Relaxed structures from a DFT study of N on O's site in amorphous InGaZnO4 (cooled at 270 K/ps)

They can include metastable forms and reference structures, such as a clean host or a free molecule. Learned potentials proposed many of the starting structures, and made any amorphous part.

A periodic cell (Ga24In24NO95Zn24, charge -1), relaxed in HSE06:
168
Lattice="13.0612 0 0 0 13.0612 0 0 0 13.0612" pbc="T T T"
In 2.176 12.222 0.03
Ga 1.287 2.584 0.242
O 2.148 4.288 0.198
O 10.695 13.024 0.246
O 9.555 6.04 0.29
Ga 6.493 3.977 0.54
O 10.701 10.081 0.515
O 12.596 1.845 0.561
In 7.595 6.999 0.552
Ga 11.733 11.57 0.607
O 3.462 10.778 0.669
O 8.488 8.867 0.87
In 11.469 6.124 1.109
O 5.696 8.447 1.164
O 7.728 12.084 1.262
O 5.125 4.078 1.743
In 6.909 10.186 1.681
O 7.875 3.959 1.759
O 11.857 7.973 1.829
Ga 11.478 1.027 1.898
In 5.679 0.006 1.954
O 1.748 2.699 2.118
O 2.148 12.676 2.06
In 3.15 4.414 2.201
O 11.423 4.446 2.218
In 10.032 9.114 2.287
O 12.065 12.266 2.328
Zn 9.631 3.52 2.483
Zn 8.596 0.112 2.597
O 4.346 1.435 2.634
N 9.831 1.576 2.585
O 6.898 6.675 2.583
O 3.361 8.386 2.625
O 5.333 11.158 2.633
In 3.328 10.481 2.737
Ga 2.577 1.235 2.816
O 1.421 5.405 2.834
Ga 5.107 7.604 2.779
O 1.112 10.157 2.798
Zn 6.622 4.797 3.004
Ga 12.921 8.875 3.033
In 0.091 3.786 3.144
O 8.212 9.962 3.343
O 12.492 1.78 3.444
O 6.891 0.667 3.514
O 4.218 6.092 3.472
In 0.758 12.066 3.493
O 11.433 9.734 3.844
In 2.282 7.032 3.924
O 9.553 7.712 3.867
Zn 7.69 7.972 3.896
Zn 4.917 2.514 4.167
O 5.848 8.547 4.21
O 0.404 7.747 4.325
O 1.752 0.793 4.416
O 3.31 3.628 4.385
O 9.352 12.459 4.416
Zn 11.03 11.567 4.489
In 9.775 1.508 4.704
O 9.663 3.699 4.711
O 6.212 4.018 4.714
O 2.976 11.369 4.654
Ga 13.043 1.488 5.231
Ga 10.431 8.628 5.179
In 8.12 10.882 5.229
O 12.646 12.492 5.179
Ga 6.576 0.592 5.316
O 0.077 3.569 5.284
In 4.601 5.259 5.41
O 4.83 1.126 5.576
Zn 7.956 3.753 5.627
O 2.492 5.88 5.785
O 2.721 8.481 5.77
O 7.98 1.693 5.933
Zn 11.199 3.825 5.929
O 9.992 10.265 5.933
In 3.032 0.171 6.017
Ga 5.684 8.613 6.029
In 2.054 3.788 6.105
Zn 12.979 8.061 6.126
Ga 3.049 10.22 6.095
O 11.312 1.698 6.168
O 11.183 7.411 6.238
O 6.806 12.08 6.229
O 7.482 9.056 6.355
O 5.42 6.87 6.528
O 1.537 1.642 6.728
O 4.753 10.03 6.772
Zn 0.043 11.67 6.86
O 4.133 4.098 7.142
Ga 2.502 7.2 7.085
O 1.982 11.462 7.07
O 12.446 9.837 7.172
O 7.73 4.457 7.407
O 10.713 4.64 7.626
O 0.801 7.415 7.709
Zn 10.63 10.793 7.743
Zn 5.633 11.512 7.695
Zn 7.975 1.357 7.899
Zn 5.963 3.866 7.871
Zn 10.799 6.634 7.906
O 4.028 12.822 8.018
O 1.408 4.092 8.148
Ga 8.097 8.714 8.078
O 11.853 12.33 8.194
In 10.974 1.198 8.271
O 6.22 2.002 8.276
O 9.176 13.008 8.414
Ga 1.266 2.115 8.541
Zn 5.505 6.757 8.481
O 9.046 7.21 8.458
Ga 9.117 4.313 8.587
O 3.49 6.765 8.558
O 12.524 2.508 8.729
O 9.099 10.111 8.698
Ga 4.668 1.318 8.807
Zn 12.513 4.442 8.765
In 0.475 9.193 8.765
O 9.338 2.502 8.947
O 6.496 8.362 9.039
In 3.251 4.64 9.098
O 2.544 9.444 9.072
In 2.453 11.62 9.167
O 3.184 2.429 9.308
O 5.414 5.009 9.447
O 1.401 0.486 9.514
O 6.288 11.531 9.506
O 11.778 6.051 9.559
In 8.33 11.728 9.789
Zn 12.703 12.683 10.01
O 0.551 10.962 10.096
O 8.627 5.029 10.3
In 2.832 7.718 10.346
Zn 8.96 7.026 10.364
O 4.992 0.905 10.588
O 2.145 5.707 10.638
O 11.405 0.882 10.664
O 0.029 8.467 10.665
Zn 9.438 1.699 10.766
Zn 2.852 1.142 10.854
Zn 6.654 4.785 10.858
Ga 6.251 8.675 10.851
Ga 11.962 7.088 11.033
O 3.127 11.988 11.117
O 8.025 0.481 11.285
O 4.689 7.773 11.282
In 5.187 11.89 11.289
O 10.398 7.973 11.369
O 0.381 3.255 11.612
O 7.808 8.032 11.581
Ga 0.784 9.868 11.63
O 8.953 10.9 11.568
Ga 6.407 1.307 11.75
Ga 11.907 2.185 11.913
O 10.26 2.987 11.949
Ga 1.091 4.985 11.94
O 6.659 3.049 12.015
O 2.235 8.832 12.048
O 5.812 10.094 11.982
Zn 9.466 4.645 12.098
Ga 9.431 9.288 12.274
O 12.671 6.05 12.414
O 2.256 1.178 12.635
O 6.605 5.543 12.624
O 0.317 11.194 12.828
Zn 8.931 12.416 12.81
O 5.596 0.165 12.947
In 4.141 9.032 12.935
